Relaxed point defects in Bi2ZrO5 (Pnma)

Each is one defect in a periodic cell, named by the atoms that it adds and removes. Nearby atoms may have rearranged, and its site needn't be the most stable one. Unless it was free, the lattice is the bulk crystal's, which may come from another functional.

One interstitial Fe atom (Bi32FeO80Zr16, atomic moments summing to 2 μB), loosely relaxed in r2SCAN:
129
Lattice="0 0 -12.5603 9.943 6.8454 -6.2801 9.943 -6.8454 -6.2801" pbc="T T T"
Bi 16.668 0.113 -22.096
O 14.831 1.735 -21.412
O 19.062 -0.185 -20.994
O 16.963 1.66 -19.851
O 14.082 -3.255 -19.799
O 14.064 -0.242 -19.814
O 16.723 -1.639 -19.718
O 13.884 3.551 -19.738
Zr 14.86 1.669 -19.214
Bi 18.186 0.028 -18.923
Bi 11.653 -0.047 -18.779
Bi 11.681 -3.473 -18.688
Bi 11.667 3.382 -18.719
Zr 14.932 -1.735 -18.454
O 10.022 -1.713 -18.286
O 10.012 5.184 -18.272
O 13.04 1.647 -17.957
O 12.871 -1.729 -17.799
O 15.71 0.173 -17.836
O 7.864 5.2 -16.751
O 7.911 -1.637 -16.687
O 10.842 0.235 -16.711
O 8.197 -5.208 -16.608
O 10.824 -3.589 -16.621
O 10.821 3.275 -16.629
O 8.076 1.751 -16.544
O 15.011 -1.798 -16.224
Zr 9.979 -1.654 -16.091
Zr 9.966 5.186 -16.089
Bi 6.67 -3.29 -15.763
Bi 16.674 -0.072 -15.779
Bi 6.666 0.118 -15.792
Bi 6.704 3.514 -15.798
Bi 13.228 0.155 -15.727
Bi 13.211 3.565 -15.595
Bi 13.193 -3.294 -15.528
Zr 9.96 1.78 -15.358
Zr 9.923 -5.104 -15.325
O 4.902 1.669 -15.173
O 14.87 1.749 -15.173
O 11.808 -1.598 -14.791
O 9.279 -0.11 -14.752
O 9.014 3.691 -14.826
O 11.8 5.189 -14.834
O 9.077 -3.187 -14.746
O 19.042 -0.216 -14.737
O 12.059 1.71 -14.716
O 12.001 -5.114 -14.636
O 6.461 -2.196 -13.66
O 7.03 1.743 -13.644
O 16.993 1.733 -13.622
O 14.085 -3.188 -13.488
O 4.116 -0.237 -13.513
O 14.04 -0.196 -13.547
O 14.062 3.682 -13.533
O 16.758 -1.704 -13.422
O 10.052 2.004 -13.205
O 9.838 -5.089 -13.08
Zr 4.976 1.67 -12.96
Zr 14.894 1.748 -12.952
Bi 8.169 -0.177 -12.763
Bi 8.149 -3.42 -12.705
Bi 11.795 -0.142 -12.662
Bi 8.144 3.511 -12.743
Bi 18.175 0.037 -12.634
Bi 1.736 -0.023 -12.464
Bi 11.741 3.409 -12.462
Bi 11.611 -3.508 -12.407
Zr 4.943 -1.778 -12.21
Zr 14.955 -1.679 -12.168
O 10.077 -1.772 -11.997
O 10.058 5.114 -12.01
O 13.091 1.674 -11.757
O 3.145 1.688 -11.69
O 5.747 -3.708 -11.558
O 5.869 0.122 -11.64
O 15.776 0.252 -11.624
O 5.871 3.182 -11.616
O 2.905 -1.724 -11.507
O 12.869 -1.691 -11.54
Fe 9.486 1.436 -11.477
O 7.899 -1.699 -10.463
O 0.903 0.243 -10.368
O 10.764 3.149 -10.365
O 7.903 5.109 -10.445
O 8.09 -5.194 -10.278
O 10.819 -3.66 -10.345
O 10.723 0.255 -10.329
O 8.145 1.668 -10.08
O 14.953 -1.64 -9.952
O 5.055 -1.746 -9.949
Zr 9.974 -1.703 -9.806
Zr 9.967 5.106 -9.803
Bi 6.683 -3.522 -9.541
Bi 6.687 -0.111 -9.507
Bi 6.66 3.375 -9.512
Bi 13.196 -3.466 -9.309
Bi 13.214 -0.045 -9.349
Bi 3.24 0.128 -9.333
Bi 13.169 3.374 -9.29
Zr 9.926 -5.152 -9.015
O 4.9 1.782 -8.89
Zr 9.949 1.703 -8.822
O 11.822 -1.717 -8.608
O 11.791 5.113 -8.567
O 9.106 -3.231 -8.467
O 12.006 -5.153 -8.371
O 9.132 -0.24 -8.356
O 9.16 3.639 -8.372
O 12.007 1.716 -8.307
O 4.149 -0.166 -7.26
O 7.027 1.736 -7.269
O 6.824 -1.666 -7.141
O 9.876 -5.137 -6.798
Zr 4.946 1.738 -6.652
O 9.872 1.691 -6.678
Bi 8.204 -3.398 -6.396
Bi 8.191 3.474 -6.353
Bi 8.201 0.009 -6.322
Bi 1.745 -0.041 -6.181
Zr 5.006 -1.69 -5.898
O 5.819 -3.591 -5.389
O 3.138 1.686 -5.39
O 5.802 0.238 -5.286
O 5.823 3.263 -5.301
O 2.962 -1.623 -5.21
O 0.868 0.187 -4.085
O 5.077 -1.732 -3.665
Bi 3.22 -0.036 -3.058

One interstitial Fe atom (Bi32FeO80Zr16, charge +1, atomic moments summing to 2.9 μB), loosely relaxed in r2SCAN:
129
Lattice="0 0 -12.5603 9.943 6.8454 -6.2801 9.943 -6.8454 -6.2801" pbc="T T T"
Bi 16.669 0.095 -22.078
O 14.838 1.699 -21.425
O 19.062 -0.195 -20.992
O 16.963 1.67 -19.853
O 14.075 -3.262 -19.789
O 14.064 -0.257 -19.819
O 16.73 -1.652 -19.715
O 13.95 3.552 -19.75
Zr 14.871 1.656 -19.215
Bi 18.201 0.037 -18.912
Bi 11.655 -0.091 -18.784
Bi 11.68 -3.508 -18.674
Bi 11.674 3.364 -18.689
Zr 14.917 -1.738 -18.449
O 10.027 -1.726 -18.292
O 10.027 5.157 -18.276
O 13.058 1.626 -17.936
O 12.871 -1.736 -17.784
O 15.7 0.163 -17.83
O 7.901 -1.67 -16.724
O 10.84 0.224 -16.705
O 7.886 5.159 -16.73
O 8.164 -5.174 -16.59
O 10.818 -3.604 -16.617
O 8.078 1.751 -16.559
O 10.814 3.255 -16.627
O 15.01 -1.815 -16.216
Zr 9.971 -1.67 -16.093
Zr 9.971 5.173 -16.077
Bi 6.689 -3.316 -15.792
Bi 16.679 -0.087 -15.765
Bi 6.658 0.096 -15.809
Bi 13.233 0.195 -15.76
Bi 6.686 3.489 -15.816
Bi 13.207 3.593 -15.585
Bi 13.182 -3.26 -15.516
Zr 9.943 1.742 -15.37
Zr 9.92 -5.114 -15.323
O 4.896 1.676 -15.179
O 14.862 1.762 -15.177
O 11.792 -1.589 -14.786
O 9.198 -0.149 -14.786
O 9.092 3.639 -14.762
O 11.799 5.198 -14.829
O 9.076 -3.198 -14.742
O 19.035 -0.212 -14.734
O 12.044 1.717 -14.719
O 11.99 -5.121 -14.628
O 6.565 -2.062 -13.601
O 7.027 1.723 -13.646
O 16.994 1.728 -13.628
O 14.089 -3.179 -13.488
O 4.115 -0.239 -13.52
O 14.06 -0.184 -13.539
O 14.054 3.682 -13.524
O 16.763 -1.687 -13.423
O 9.842 -5.108 -13.073
O 10.065 1.768 -13.143
Zr 4.967 1.666 -12.963
Zr 14.902 1.744 -12.949
Bi 8.079 -0.172 -12.792
Bi 8.101 3.545 -12.756
Bi 8.173 -3.444 -12.699
Bi 11.818 -0.138 -12.691
Bi 18.174 0.068 -12.634
Bi 1.734 -0.06 -12.468
Bi 11.755 3.437 -12.469
Bi 11.625 -3.473 -12.403
Zr 4.955 -1.774 -12.203
Zr 14.951 -1.668 -12.169
O 10.062 -1.724 -12.011
O 10.026 5.129 -12.01
O 13.096 1.721 -11.757
O 3.151 1.663 -11.682
O 5.766 -3.7 -11.573
O 5.884 0.123 -11.645
O 15.784 0.255 -11.609
O 5.884 3.183 -11.623
O 2.914 -1.727 -11.503
O 12.876 -1.706 -11.528
Fe 9.429 1.527 -11.454
O 7.898 -1.686 -10.473
O 10.811 -3.639 -10.355
O 0.887 0.234 -10.375
O 10.674 0.303 -10.352
O 10.778 3.164 -10.362
O 7.897 5.096 -10.445
O 8.094 -5.207 -10.295
O 8.166 1.676 -10.111
O 5.068 -1.74 -9.944
O 14.969 -1.645 -9.947
Zr 9.971 -1.679 -9.82
Zr 9.972 5.111 -9.802
Bi 6.691 -3.548 -9.557
Bi 6.671 -0.148 -9.476
Bi 6.643 3.361 -9.505
Bi 13.227 -0.038 -9.357
Bi 13.179 -3.445 -9.299
Bi 3.228 0.155 -9.346
Bi 13.183 3.391 -9.283
Zr 9.926 -5.145 -9.021
O 4.892 1.783 -8.888
Zr 9.981 1.701 -8.77
O 11.807 -1.691 -8.609
O 11.797 5.116 -8.563
O 9.097 -3.221 -8.494
O 12.001 -5.142 -8.371
O 9.127 -0.221 -8.351
O 9.163 3.63 -8.378
O 12.023 1.709 -8.303
O 4.137 -0.162 -7.253
O 7.032 1.741 -7.277
O 6.81 -1.635 -7.174
O 9.871 -5.118 -6.802
Zr 4.946 1.741 -6.659
O 9.89 1.698 -6.654
Bi 8.215 -3.373 -6.426
Bi 8.194 3.499 -6.356
Bi 8.193 0.036 -6.318
Bi 1.747 -0.023 -6.188
Zr 5.003 -1.683 -5.904
O 5.842 -3.581 -5.387
O 3.132 1.7 -5.397
O 5.807 0.244 -5.299
O 5.824 3.264 -5.303
O 2.942 -1.668 -5.225
O 0.867 0.195 -4.084
O 5.067 -1.717 -3.678
Bi 3.213 -0.027 -3.054

One interstitial Fe atom (Bi32FeO80Zr16, charge +3, atomic moments summing to 4.8 μB), loosely relaxed in r2SCAN:
129
Lattice="0 0 -12.5603 9.943 6.8454 -6.2801 9.943 -6.8454 -6.2801" pbc="T T T"
Bi 16.716 -0.211 -21.83
O 14.83 1.797 -21.469
O 18.999 -0.231 -20.907
O 14.017 -3.14 -19.857
O 16.968 1.73 -19.856
O 14.103 -0.124 -19.808
O 14.078 3.671 -19.776
O 16.721 -1.594 -19.727
Bi 11.754 -2.935 -19.228
Zr 14.91 1.748 -19.214
Bi 11.685 0.203 -18.732
Bi 18.07 0.256 -18.638
Bi 11.656 3.405 -18.619
Zr 14.951 -1.618 -18.451
O 10.044 -1.686 -18.339
O 10.012 5.058 -18.31
O 12.864 -1.629 -17.881
O 13.106 1.731 -17.906
O 15.793 0.245 -17.837
Fe 11.071 -5.134 -17.716
O 7.896 -1.723 -16.75
O 10.787 0.242 -16.662
O 7.897 5.154 -16.725
O 10.645 -3.695 -16.615
O 8.126 1.608 -16.612
O 10.836 3.233 -16.588
O 8.074 -5.252 -16.493
O 14.973 -1.702 -16.216
Zr 9.959 -1.684 -16.079
Zr 9.959 5.149 -16.088
Bi 6.69 -3.614 -15.868
Bi 6.747 3.209 -15.918
Bi 13.161 -3.386 -15.551
Bi 6.742 -0.234 -15.617
Bi 16.634 -0.237 -15.584
Bi 13.199 0.035 -15.612
Bi 13.184 3.446 -15.493
Zr 9.923 1.675 -15.285
O 14.848 1.72 -15.152
O 4.866 1.782 -15.241
Zr 9.799 -5.148 -15.091
O 11.767 -1.687 -14.859
O 9.072 3.629 -14.802
O 11.763 5.22 -14.807
O 11.93 -5.119 -14.652
O 9.064 -3.175 -14.71
O 9.08 -0.208 -14.746
O 19.104 -0.225 -14.696
O 11.993 1.697 -14.616
O 4.091 -0.198 -13.559
O 14.073 -0.24 -13.551
O 6.955 1.729 -13.623
O 16.998 1.697 -13.577
O 14.056 -3.246 -13.529
O 6.769 -1.581 -13.451
O 16.768 -1.628 -13.47
O 14.045 3.58 -13.46
Bi 1.91 -0.332 -13.117
O 9.825 1.763 -13.067
O 9.815 -5.066 -12.963
Zr 4.879 1.727 -12.97
Zr 14.917 1.665 -12.913
Bi 8.227 3.658 -12.775
Bi 8.19 -3.15 -12.691
Bi 11.634 -0.2 -12.498
Bi 18.114 0.094 -12.476
Bi 8.12 0.287 -12.457
Bi 11.612 -3.622 -12.398
Bi 11.668 3.178 -12.349
Zr 14.94 -1.706 -12.198
Zr 5.001 -1.647 -12.14
O 10.011 5.022 -12.083
O 10.019 -1.78 -12.019
O 2.995 1.717 -11.765
O 5.737 3.239 -11.656
O 5.812 -3.588 -11.595
O 2.915 -1.701 -11.578
O 15.78 0.167 -11.599
O 5.784 0.264 -11.607
O 13.101 1.572 -11.618
O 12.872 -1.744 -11.513
O 7.885 5.127 -10.452
O 10.787 -3.658 -10.353
O 7.89 -1.752 -10.429
O 10.802 0.156 -10.386
O 8.094 -5.212 -10.295
O 0.682 0.285 -10.334
O 8.097 1.604 -10.343
O 10.779 3.191 -10.337
O 14.987 -1.785 -9.948
O 5.006 -1.674 -9.915
Zr 9.939 -1.731 -9.812
Zr 9.934 5.12 -9.833
Bi 6.662 -3.636 -9.569
Bi 6.644 3.198 -9.649
Bi 13.354 -3.216 -9.454
Bi 3.314 0.02 -9.397
Bi 13.241 0.24 -9.414
Bi 6.755 -0.215 -9.3
Bi 13.272 3.619 -9.252
Zr 9.943 -5.199 -9.068
Zr 9.934 1.668 -9.026
O 4.882 1.72 -8.931
O 11.973 -5.293 -8.461
O 11.794 -1.698 -8.505
O 9.069 -0.224 -8.452
O 9.075 3.582 -8.501
O 11.75 5.154 -8.535
O 9.172 -3.262 -8.431
O 11.983 1.69 -8.36
O 4.123 -0.229 -7.316
O 7.012 1.666 -7.335
O 6.806 -1.664 -7.182
O 9.843 1.711 -6.777
O 9.911 -5.128 -6.661
Zr 4.962 1.682 -6.697
Bi 8.24 3.551 -6.485
Bi 8.225 -3.286 -6.431
Bi 1.617 -0.3 -6.404
Bi 8.204 0.143 -6.218
Zr 4.991 -1.719 -5.909
O 5.848 -3.644 -5.352
O 3.17 1.653 -5.355
O 5.824 3.21 -5.381
O 2.903 -1.694 -5.28
O 5.741 0.19 -5.299
O 0.793 0.154 -4.199
O 5.032 -1.772 -3.672
Bi 3.326 0.321 -3.516
